Relaxed structures from a DFT study of interstitial Pt in SiC (P63mc)

They can include metastable forms and reference structures, such as a clean host or a free molecule. Learned potentials proposed many of the starting structures, and made any amorphous part.

A periodic cell (C200PtSi200, charge +2), relaxed in HSE06:
401
Lattice="15.3638 0 0 -7.6819 13.3055 0 0 0 20.1123" pbc="T T T"
C 7.656 7.979 1.841
C -6.155 10.669 1.841
C 6.054 10.697 1.756
C 3.074 0.006 1.88
C 6.144 0.004 1.882
C 9.21 0.005 1.879
C 12.271 0.015 1.869
C 15.357 0.005 1.882
C 1.533 2.664 1.884
C 4.609 2.662 1.879
C 7.678 2.66 1.882
C 10.746 2.665 1.879
C 13.822 2.664 1.881
C -0.004 5.324 1.884
C 3.069 5.324 1.884
C 6.141 5.318 1.88
C 9.209 5.308 1.863
C 12.287 5.322 1.884
C -4.608 7.983 1.886
C -1.538 7.987 1.884
C 1.531 7.987 1.881
C 4.601 7.987 1.882
C -0.008 10.65 1.879
C -3.065 10.66 1.863
C 3.049 10.654 1.869
Si 7.579 9.817 2.266
Si -0.005 1.782 2.508
Si 3.073 1.784 2.503
Si 6.143 1.775 2.508
Si 9.214 1.775 2.508
Si 12.282 1.783 2.503
Si -1.537 4.435 2.509
Si 1.532 4.438 2.51
Si 4.601 4.431 2.503
Si 7.676 4.428 2.504
Si 10.752 4.431 2.504
Si -3.064 7.092 2.5
Si 0 7.097 2.509
Si 3.063 7.097 2.508
Si 6.131 7.087 2.488
Si 9.214 7.067 2.455
Si -4.587 9.776 2.456
Si -1.534 9.762 2.504
Si 1.524 9.761 2.503
Si 4.578 9.77 2.476
Si -6.145 12.436 2.488
Si -3.069 12.428 2.504
Si -0.003 12.422 2.508
Si 3.061 12.425 2.502
Si 6.119 12.439 2.476
C 7.28 9.988 4.102
C 0 1.785 4.403
C 3.082 1.804 4.4
C 6.146 1.774 4.406
C 9.219 1.771 4.405
C 12.289 1.784 4.399
C -1.529 4.429 4.403
C 1.533 4.437 4.404
C 4.588 4.412 4.4
C 7.681 4.424 4.408
C 10.767 4.416 4.405
C 6.075 7.022 4.4
C 9.269 6.993 4.391
C -3.023 7.068 4.399
C 0.009 7.093 4.403
C 3.063 7.091 4.403
Pt 8.846 9.085 4.364
C -4.494 9.765 4.391
C -1.514 9.756 4.405
C 1.526 9.754 4.399
C 4.556 9.751 4.389
C -3.064 12.425 4.408
C 0.003 12.419 4.405
C 3.068 12.421 4.4
C -6.116 12.517 4.4
C 6.125 12.467 4.389
Si -0.014 0.032 5.034
Si 6.162 0.006 5.033
Si 9.217 0.001 5.029
Si 12.267 0.028 5.027
Si 3.122 0.073 5.035
Si 7.685 2.644 5.033
Si 10.756 2.646 5.032
Si -1.536 2.663 5.028
Si 1.535 2.671 5.029
Si 4.613 2.659 5.032
Si 6.107 5.243 5.035
Si -3.054 5.293 5.034
Si 0.003 5.321 5.029
Si 3.063 5.318 5.029
Si -1.502 7.982 5.034
Si 1.535 7.982 5.028
Si 4.574 7.98 5.034
Si 0.013 10.651 5.032
Si 3.036 10.651 5.028
Si 9.24 5.238 5.063
Si -4.474 7.905 5.101
Si -2.989 10.668 5.063
Si 5.974 10.743 5.07
Si 7.569 7.536 5.245
Si -5.814 10.966 5.245
C 0.003 0.004 6.914
C 3.088 0.007 6.923
C 6.153 0 6.919
C -1.533 2.659 6.913
C 1.54 2.661 6.913
C 4.613 2.659 6.917
C 7.686 2.655 6.919
C 10.76 2.653 6.917
C -3.067 5.315 6.917
C 0.003 5.32 6.913
C 3.075 5.319 6.914
C 6.147 5.306 6.923
C 9.224 5.304 6.939
C -4.585 7.97 6.943
C -1.527 7.982 6.917
C 1.539 7.981 6.913
C 4.607 7.978 6.914
C -3.054 10.649 6.939
C 0.009 10.644 6.917
C 3.076 10.643 6.913
C 6.151 10.641 6.923
C 1.541 13.303 6.915
C 4.612 13.303 6.913
C 7.669 7.921 7.017
C -6.098 10.687 7.016
Si 13.826 0.892 7.549
Si 0.003 3.548 7.547
Si 3.075 3.547 7.549
Si 1.538 6.207 7.547
Si 3.068 8.869 7.55
Si 1.542 0.895 7.553
Si 4.625 0.895 7.559
Si 7.69 0.883 7.553
Si 10.757 0.882 7.551
Si 6.147 3.531 7.559
Si 9.226 3.524 7.563
Si 12.296 3.54 7.551
Si 7.681 6.142 7.629
Si -1.528 6.204 7.551
Si 4.605 6.2 7.553
Si 10.768 6.183 7.573
Si -3.044 8.872 7.573
Si 0.01 8.87 7.551
Si 6.123 8.863 7.569
Si 9.236 8.86 7.559
Si -1.511 11.537 7.563
Si 1.542 11.532 7.551
Si 4.601 11.536 7.562
Si -4.551 11.566 7.629
Si 7.677 11.554 7.568
C 1.542 0.885 9.44
C 4.616 0.888 9.444
C 7.687 0.884 9.44
C 10.758 0.883 9.438
C 13.831 0.886 9.436
C 0.003 3.547 9.435
C 3.076 3.546 9.437
C 6.148 3.542 9.444
C 9.223 3.539 9.446
C 12.294 3.545 9.438
C -1.534 6.208 9.438
C 1.539 6.208 9.435
C 4.614 6.206 9.44
C 0.004 8.869 9.438
C 3.076 8.868 9.436
C 6.146 8.869 9.445
C 9.224 8.867 9.439
C -1.526 11.532 9.446
C 1.541 11.53 9.438
C 4.611 11.53 9.442
C 7.683 11.531 9.445
C 7.685 6.185 9.484
C 10.757 6.203 9.451
C -3.066 8.872 9.451
C -4.587 11.541 9.484
Si 0.002 0.004 10.066
Si 3.081 0.013 10.082
Si 6.152 0.001 10.069
Si 12.294 0.001 10.064
Si -1.532 2.66 10.061
Si 1.539 2.662 10.062
Si 4.61 2.661 10.068
Si 7.685 2.655 10.069
Si 10.761 2.655 10.066
Si -3.065 5.317 10.068
Si 0.004 5.32 10.061
Si 3.073 5.32 10.062
Si 6.139 5.309 10.082
Si 9.228 5.306 10.086
Si -4.602 7.979 10.071
Si -1.528 7.98 10.068
Si 1.539 7.98 10.061
Si 4.607 7.979 10.066
Si 7.684 7.978 10.071
Si -6.14 10.646 10.071
Si -3.054 10.644 10.086
Si 0.008 10.642 10.066
Si 3.074 10.642 10.064
Si 6.145 10.645 10.07
Si 1.54 13.303 10.064
C 0.002 0.001 11.945
C 6.148 0 11.948
C 9.22 -0.001 11.944
C 12.293 0 11.943
C -1.534 2.661 11.942
C 1.538 2.662 11.944
C 4.609 2.661 11.948
C 7.683 2.659 11.948
C 10.757 2.659 11.946
C -3.07 5.32 11.947
C 0.002 5.321 11.943
C 3.073 5.321 11.944
C -4.607 7.982 11.948
C -1.533 7.982 11.947
C 1.538 7.981 11.942
C 4.609 7.981 11.945
C 7.684 7.982 11.947
C -6.143 10.644 11.947
C 0.003 10.643 11.946
C 3.074 10.643 11.943
C 6.147 10.644 11.946
C 3.075 0.005 11.956
C 6.143 5.318 11.956
C 9.223 5.317 11.958
C -3.066 10.643 11.958
Si 0.001 1.776 12.573
Si 3.073 1.778 12.58
Si 6.146 1.774 12.577
Si 9.22 1.773 12.575
Si 12.294 1.775 12.572
Si -1.533 4.434 12.575
Si 1.536 4.435 12.574
Si 4.606 4.433 12.58
Si 7.682 4.432 12.58
Si 10.76 4.431 12.58
Si -3.069 7.094 12.576
Si 0.002 7.094 12.575
Si 3.072 7.094 12.573
Si 6.144 7.094 12.576
Si 9.221 7.094 12.578
Si -4.606 9.756 12.578
Si -1.53 9.755 12.58
Si 1.537 9.755 12.572
Si 4.608 9.756 12.573
Si 7.683 9.757 12.575
Si -6.144 12.42 12.576
Si -3.07 12.42 12.58
Si 0.002 12.418 12.575
Si 3.073 12.418 12.572
Si 6.146 12.42 12.573
C -0.001 1.777 14.461
C 3.071 1.777 14.466
C 6.144 1.775 14.465
C 9.218 1.775 14.463
C 12.291 1.778 14.459
C -1.536 4.436 14.463
C 1.535 4.436 14.464
C 4.605 4.435 14.466
C 7.681 4.435 14.466
C 10.756 4.435 14.466
C -3.073 7.096 14.464
C -0.001 7.096 14.463
C 3.07 7.095 14.461
C 6.144 7.097 14.463
C 9.218 7.097 14.464
C -4.61 9.757 14.464
C -1.536 9.756 14.466
C 1.533 9.756 14.459
C 4.606 9.757 14.459
C 7.681 9.758 14.461
C -6.147 12.42 14.463
C -3.073 12.42 14.466
C -0.001 12.419 14.463
C 3.071 12.419 14.459
C 6.144 12.421 14.459
Si -0.002 0.004 15.078
Si 3.071 0.003 15.082
Si 6.145 0.002 15.083
Si 9.217 0.001 15.081
Si 12.289 0.005 15.074
Si -1.537 2.663 15.082
Si 1.534 2.664 15.085
Si 4.607 2.662 15.086
Si 7.68 2.661 15.083
Si 10.755 2.662 15.082
Si -3.072 5.322 15.084
Si -0.001 5.323 15.085
Si 3.07 5.323 15.085
Si 6.142 5.322 15.082
Si 9.219 5.322 15.081
Si -4.609 7.983 15.082
Si -1.536 7.983 15.084
Si 1.534 7.983 15.082
Si 4.605 7.983 15.078
Si 7.68 7.984 15.079
Si -6.146 10.646 15.079
Si -3.072 10.645 15.081
Si -0.001 10.644 15.082
Si 3.067 10.644 15.074
Si 6.142 10.646 15.075
C -0.004 0.007 16.962
C 3.07 0.005 16.966
C 6.143 0.003 16.967
C 9.214 0.003 16.965
C 12.286 0.01 16.955
C -1.539 2.665 16.968
C 1.533 2.664 16.97
C 4.606 2.663 16.97
C 7.678 2.662 16.967
C 10.752 2.664 16.966
C -3.074 5.324 16.97
C -0.003 5.324 16.971
C 3.068 5.324 16.97
C 6.14 5.322 16.966
C 9.217 5.323 16.966
C -4.611 7.984 16.967
C -1.539 7.984 16.97
C 1.532 7.984 16.968
C 4.602 7.983 16.962
C 7.678 7.984 16.963
C -6.148 10.647 16.963
C -3.074 10.645 16.966
C -0.004 10.645 16.966
C 3.061 10.644 16.955
C 6.137 10.649 16.958
Si 1.533 0.891 17.592
Si 4.607 0.89 17.592
Si 7.678 0.889 17.592
Si 10.749 0.892 17.588
Si 13.822 0.891 17.588
Si 6.142 3.549 17.592
Si 9.215 3.547 17.589
Si -0.003 3.551 17.596
Si 3.069 3.55 17.596
Si 12.288 3.55 17.593
Si -1.539 6.211 17.596
Si 1.533 6.211 17.596
Si 4.604 6.21 17.592
Si 7.677 6.206 17.581
Si 10.753 6.21 17.591
Si -3.074 8.872 17.591
Si -0.003 8.872 17.593
Si 3.067 8.873 17.588
Si 6.137 8.871 17.574
Si 9.216 8.872 17.583
Si -4.609 11.537 17.581
Si -1.537 11.535 17.589
Si 1.529 11.535 17.588
Si 4.59 11.543 17.564
Si 7.677 11.539 17.574
C 4.571 11.554 19.44
C 1.532 0.89 19.487
C 4.607 0.89 19.486
C 7.676 0.891 19.486
C 10.743 0.896 19.481
C 13.82 0.891 19.484
C 6.141 3.549 19.486
C 9.213 3.546 19.48
C -0.004 3.551 19.489
C 3.069 3.55 19.489
C 12.286 3.551 19.488
C -1.541 6.212 19.491
C 1.532 6.212 19.489
C 4.605 6.212 19.487
C 7.676 6.202 19.471
C 10.75 6.21 19.486
C -3.076 8.874 19.486
C -0.005 8.874 19.488
C 3.066 8.875 19.484
C 6.132 8.876 19.464
C 9.213 8.874 19.48
C -4.606 11.541 19.471
C -1.538 11.537 19.48
C 1.523 11.537 19.48
C 7.67 11.541 19.464
Si 6.097 10.672 20.018
Si 3.072 0.007 20.098
Si 6.143 0.004 20.102
Si 9.211 0.004 20.101
Si 12.275 0.01 20.089
Si 15.357 0.006 20.096
Si 1.532 2.665 20.105
Si 4.606 2.663 20.102
Si 7.677 2.662 20.102
Si 10.748 2.665 20.101
Si 13.823 2.664 20.104
Si -0.004 5.324 20.107
Si 3.068 5.324 20.105
Si 6.139 5.32 20.098
Si 9.212 5.315 20.086
Si 12.288 5.323 20.104
Si -4.611 7.985 20.093
Si -1.538 7.986 20.104
Si 1.531 7.986 20.104
Si 4.601 7.987 20.096
Si 7.667 7.975 20.06
Si -0.006 10.649 20.101
Si -6.145 10.662 20.06
Si -3.07 10.653 20.086
Si 3.056 10.653 20.089

A periodic cell (C200PtSi200, charge +1, net moment 1 μB), relaxed in HSE06:
401
Lattice="15.3638 0 0 -7.6819 13.3055 0 0 0 20.1123" pbc="T T T"
C 7.663 7.95 1.832
C 6.074 10.678 1.799
C 3.075 0.002 1.883
C 6.148 0.005 1.88
C 9.214 0.002 1.879
C 12.28 0.004 1.877
C 15.358 0.001 1.886
C 1.533 2.661 1.885
C 4.609 2.658 1.879
C 7.68 2.657 1.879
C 10.752 2.657 1.88
C 13.824 2.66 1.882
C -0.004 5.322 1.885
C 3.068 5.321 1.884
C 6.139 5.311 1.877
C 9.214 5.295 1.857
C 12.288 5.317 1.883
C -4.604 7.979 1.881
C -1.537 7.987 1.886
C 1.53 7.985 1.882
C 4.599 7.986 1.882
C -0.005 10.65 1.878
C 3.051 10.65 1.872
C -3.053 10.663 1.855
C 9.197 10.652 1.872
Si 7.565 9.754 2.371
Si -0.005 1.776 2.511
Si 3.074 1.78 2.506
Si 6.146 1.775 2.509
Si 9.216 1.772 2.509
Si 12.286 1.773 2.507
Si -1.538 4.431 2.51
Si 1.532 4.435 2.512
Si 4.602 4.429 2.506
Si 7.677 4.425 2.504
Si 10.753 4.424 2.507
Si -3.067 7.089 2.5
Si -0.002 7.096 2.511
Si 3.062 7.095 2.509
Si 6.129 7.083 2.487
Si 9.213 7.055 2.464
Si -4.57 9.779 2.462
Si -1.531 9.764 2.508
Si 1.524 9.761 2.507
Si 4.577 9.766 2.499
Si -6.146 12.426 2.496
Si -3.064 12.428 2.507
Si 0 12.422 2.51
Si 3.064 12.42 2.507
Si 6.13 12.422 2.494
C 7.171 9.635 4.192
Pt 9.021 9.115 4.344
C -0.005 1.783 4.405
C 3.086 1.814 4.401
C 6.149 1.78 4.405
C 9.219 1.772 4.405
C 12.293 1.769 4.403
C -1.53 4.425 4.404
C 1.53 4.435 4.405
C 4.59 4.419 4.401
C 7.675 4.417 4.405
C 10.766 4.407 4.405
C 6.049 7.018 4.389
C 9.236 6.956 4.376
C -3.021 7.06 4.397
C 0.003 7.092 4.404
C 3.047 7.088 4.403
C -4.411 9.792 4.389
C -1.504 9.764 4.408
C 1.513 9.755 4.402
C 4.507 9.76 4.401
C -3.049 12.443 4.41
C 0.006 12.423 4.406
C 3.066 12.422 4.403
C 6.138 12.424 4.398
C -6.111 12.552 4.399
Si 6.167 0.016 5.033
Si 9.22 0.004 5.029
Si 12.282 0.005 5.026
Si 15.346 0.026 5.034
Si 3.13 0.083 5.034
Si 7.685 2.649 5.03
Si 10.761 2.643 5.029
Si 1.533 2.67 5.028
Si 4.617 2.668 5.031
Si 13.826 2.66 5.027
Si 9.229 5.248 5.047
Si -0.001 5.32 5.028
Si 3.062 5.318 5.027
Si 6.116 5.259 5.032
Si 12.304 5.289 5.03
Si -1.509 7.988 5.031
Si 1.526 7.983 5.027
Si 4.557 7.986 5.025
Si 0.012 10.653 5.032
Si 3.02 10.652 5.031
Si 5.999 10.67 5.048
Si -4.479 7.889 5.101
Si -2.977 10.686 5.067
Si 7.522 7.714 5.157
Si -5.817 10.997 5.228
C 0.002 0.008 6.916
C 3.092 0.016 6.924
C 6.157 0.006 6.921
C 9.223 0.001 6.917
C -1.535 2.661 6.914
C 1.539 2.663 6.914
C 4.615 2.665 6.917
C 7.686 2.659 6.918
C 10.76 2.655 6.916
C -3.069 5.317 6.916
C 0.001 5.322 6.913
C 3.072 5.322 6.913
C 6.145 5.312 6.919
C 9.222 5.308 6.929
C -4.585 7.972 6.945
C -1.53 7.986 6.916
C 1.535 7.984 6.914
C 4.602 7.983 6.911
C 0.009 10.649 6.92
C 3.069 10.647 6.918
C 6.145 10.644 6.922
C -3.047 10.659 6.946
C 4.612 13.304 6.914
C 7.66 7.948 6.974
C -6.097 10.706 7.011
Si 10.758 0.884 7.549
Si 13.825 0.892 7.548
Si 0.001 3.549 7.545
Si 3.075 3.55 7.546
Si 12.295 3.542 7.549
Si -1.532 6.208 7.547
Si 1.536 6.21 7.544
Si 4.606 6.206 7.546
Si 0.007 8.874 7.55
Si 3.066 8.873 7.547
Si 9.228 8.872 7.535
Si 1.542 0.896 7.551
Si 4.628 0.901 7.558
Si 7.691 0.889 7.552
Si 6.149 3.541 7.554
Si 9.225 3.534 7.557
Si 7.681 6.17 7.589
Si 10.762 6.188 7.566
Si -3.048 8.878 7.568
Si 6.124 8.871 7.562
Si -1.51 11.543 7.567
Si 1.54 11.536 7.554
Si 4.603 11.535 7.555
Si -4.551 11.572 7.623
Si 7.674 11.554 7.562
C 1.542 0.887 9.44
C 4.617 0.892 9.445
C 7.688 0.889 9.441
C 10.759 0.886 9.438
C 13.83 0.888 9.437
C 0.002 3.549 9.435
C 3.076 3.549 9.436
C 6.149 3.547 9.442
C 9.223 3.543 9.443
C 12.294 3.547 9.438
C -1.535 6.211 9.437
C 1.538 6.21 9.434
C 4.612 6.209 9.436
C 10.757 6.205 9.447
C -3.066 8.876 9.45
C 0.003 8.873 9.439
C 3.073 8.871 9.436
C 6.143 8.872 9.444
C 9.221 8.872 9.426
C 1.54 11.534 9.442
C 4.609 11.533 9.441
C 7.681 11.534 9.444
C 7.685 6.197 9.46
C -4.586 11.545 9.483
C -1.524 11.537 9.451
Si 0.002 0.004 10.064
Si 3.082 0.015 10.08
Si 6.154 0.005 10.069
Si 9.223 0.001 10.063
Si 12.293 0.001 10.062
Si -1.533 2.662 10.06
Si 1.539 2.664 10.06
Si 4.612 2.665 10.065
Si 7.685 2.66 10.065
Si 10.759 2.658 10.063
Si -3.067 5.32 10.064
Si 0.002 5.322 10.059
Si 3.073 5.323 10.059
Si 6.143 5.317 10.07
Si 9.224 5.314 10.074
Si -4.606 7.984 10.062
Si -1.53 7.983 10.065
Si 1.538 7.983 10.06
Si 4.606 7.982 10.063
Si 7.683 7.983 10.06
Si -6.141 10.648 10.063
Si -3.054 10.648 10.083
Si 0.008 10.645 10.067
Si 3.074 10.644 10.062
Si 6.144 10.646 10.066
C 0.002 0.002 11.945
C 6.148 0.002 11.95
C 9.22 0.001 11.945
C 12.293 0.001 11.943
C -1.534 2.662 11.943
C 1.538 2.663 11.944
C 4.61 2.663 11.947
C 7.683 2.662 11.947
C 10.757 2.661 11.944
C -3.07 5.322 11.945
C 0.001 5.323 11.942
C 3.073 5.323 11.943
C 6.144 5.321 11.949
C -4.608 7.985 11.943
C -1.534 7.983 11.947
C 1.537 7.983 11.943
C 4.609 7.983 11.944
C 7.684 7.984 11.942
C -6.143 10.645 11.944
C 0.003 10.644 11.948
C 3.074 10.644 11.944
C 6.146 10.645 11.946
C 3.076 0.007 11.956
C 9.221 5.32 11.951
C -3.066 10.645 11.958
Si 0.001 1.776 12.573
Si 3.073 1.779 12.579
Si 6.146 1.776 12.576
Si 9.22 1.774 12.574
Si 12.293 1.775 12.572
Si -1.534 4.435 12.573
Si 1.537 4.436 12.573
Si 4.607 4.436 12.576
Si 7.682 4.435 12.576
Si 10.758 4.434 12.575
Si -3.071 7.096 12.573
Si 0.002 7.095 12.574
Si 3.072 7.096 12.573
Si 6.146 7.097 12.572
Si 9.22 7.096 12.573
Si -4.607 9.758 12.575
Si -1.531 9.756 12.58
Si 1.538 9.756 12.573
Si 4.609 9.757 12.572
Si 7.683 9.758 12.573
Si -6.144 12.421 12.575
Si -3.07 12.422 12.58
Si 0.003 12.419 12.575
Si 3.074 12.419 12.572
Si 6.147 12.42 12.573
C 0 1.776 14.462
C 3.071 1.777 14.467
C 6.144 1.776 14.464
C 9.218 1.775 14.462
C 12.292 1.776 14.46
C -1.536 4.436 14.463
C 1.535 4.436 14.463
C 4.606 4.436 14.464
C 7.681 4.435 14.463
C 10.756 4.435 14.463
C -3.073 7.097 14.463
C -0.001 7.096 14.463
C 3.071 7.095 14.462
C 6.145 7.097 14.461
C 9.218 7.097 14.461
C -4.61 9.758 14.463
C -1.536 9.756 14.466
C 1.535 9.756 14.461
C 4.608 9.757 14.46
C 7.681 9.758 14.461
C -6.146 12.419 14.463
C -3.073 12.42 14.467
C 0 12.419 14.464
C 3.072 12.419 14.46
C 6.145 12.42 14.46
Si -0.001 0.002 15.081
Si 3.072 0.002 15.084
Si 6.146 0.002 15.083
Si 9.218 0.001 15.082
Si 12.29 0.003 15.078
Si -1.537 2.662 15.083
Si 1.535 2.663 15.086
Si 4.608 2.662 15.085
Si 7.681 2.661 15.082
Si 10.756 2.661 15.081
Si -3.072 5.322 15.083
Si -0.001 5.322 15.085
Si 3.071 5.323 15.084
Si 6.143 5.322 15.08
Si 9.219 5.322 15.08
Si -4.61 7.983 15.082
Si -1.536 7.982 15.084
Si 1.535 7.983 15.083
Si 4.606 7.983 15.079
Si 7.681 7.983 15.08
Si -6.146 10.645 15.081
Si -3.073 10.645 15.083
Si 0 10.644 15.082
Si 3.07 10.644 15.078
Si 6.144 10.645 15.078
C -0.002 0.003 16.965
C 3.07 0.002 16.968
C 6.144 0.002 16.966
C 9.216 0.001 16.965
C 12.288 0.005 16.96
C -1.538 2.662 16.969
C 1.534 2.662 16.971
C 4.606 2.661 16.969
C 7.68 2.661 16.965
C 10.754 2.661 16.965
C -3.074 5.322 16.969
C -0.002 5.322 16.971
C 3.069 5.322 16.97
C 6.14 5.32 16.963
C 9.218 5.32 16.963
C -1.538 7.983 16.969
C 1.533 7.983 16.968
C 4.604 7.982 16.963
C 7.679 7.982 16.963
C 10.753 7.983 16.967
C -3.074 10.645 16.967
C -0.002 10.644 16.965
C 3.065 10.643 16.959
C 6.14 10.646 16.961
C 9.216 10.645 16.965
Si 1.534 0.888 17.596
Si 4.607 0.887 17.594
Si 7.68 0.888 17.593
Si 10.752 0.888 17.591
Si 13.824 0.888 17.593
Si -0.002 3.549 17.598
Si 3.07 3.548 17.597
Si 6.143 3.547 17.593
Si 9.217 3.545 17.588
Si 12.289 3.548 17.595
Si -1.538 6.209 17.597
Si 1.534 6.209 17.597
Si 4.606 6.209 17.594
Si 7.679 6.203 17.582
Si 10.753 6.208 17.592
Si -3.074 8.87 17.593
Si -0.003 8.871 17.595
Si 3.069 8.871 17.592
Si 6.139 8.869 17.582
Si 9.216 8.87 17.59
Si -4.611 11.533 17.59
Si -1.536 11.534 17.589
Si 1.532 11.533 17.591
Si 4.597 11.537 17.576
Si 7.678 11.534 17.585
C 1.533 0.887 19.49
C 4.607 0.887 19.486
C 7.679 0.888 19.484
C 10.749 0.889 19.483
C 13.822 0.887 19.487
C -0.003 3.548 19.49
C 3.07 3.548 19.49
C 6.143 3.544 19.484
C 9.216 3.54 19.477
C 12.288 3.547 19.487
C -1.54 6.21 19.491
C 1.533 6.21 19.49
C 4.605 6.209 19.487
C 7.678 6.195 19.467
C 10.751 6.207 19.484
C -3.074 8.872 19.485
C -0.004 8.872 19.488
C 3.066 8.872 19.484
C 6.136 8.871 19.47
C 9.214 8.869 19.483
C -4.611 11.534 19.481
C -1.535 11.537 19.477
C 1.527 11.534 19.481
C 4.583 11.543 19.456
C 7.671 11.535 19.474
Si 3.072 0.001 20.104
Si 6.145 0.002 20.103
Si 9.214 0.001 20.103
Si 12.281 0.002 20.099
Si 15.358 0 20.104
Si 1.533 2.661 20.108
Si 4.607 2.66 20.104
Si 7.68 2.659 20.103
Si 10.751 2.659 20.103
Si 13.824 2.661 20.107
Si -0.003 5.322 20.109
Si 3.069 5.322 20.108
Si 6.141 5.316 20.099
Si 9.214 5.309 20.087
Si 12.288 5.32 20.106
Si -4.61 7.982 20.098
Si -1.538 7.985 20.107
Si 1.532 7.985 20.106
Si 4.602 7.985 20.101
Si 7.671 7.966 20.07
Si -0.004 10.648 20.103
Si 3.06 10.649 20.097
Si -3.066 10.652 20.087
Si 6.112 10.66 20.053
Si 9.21 10.651 20.089
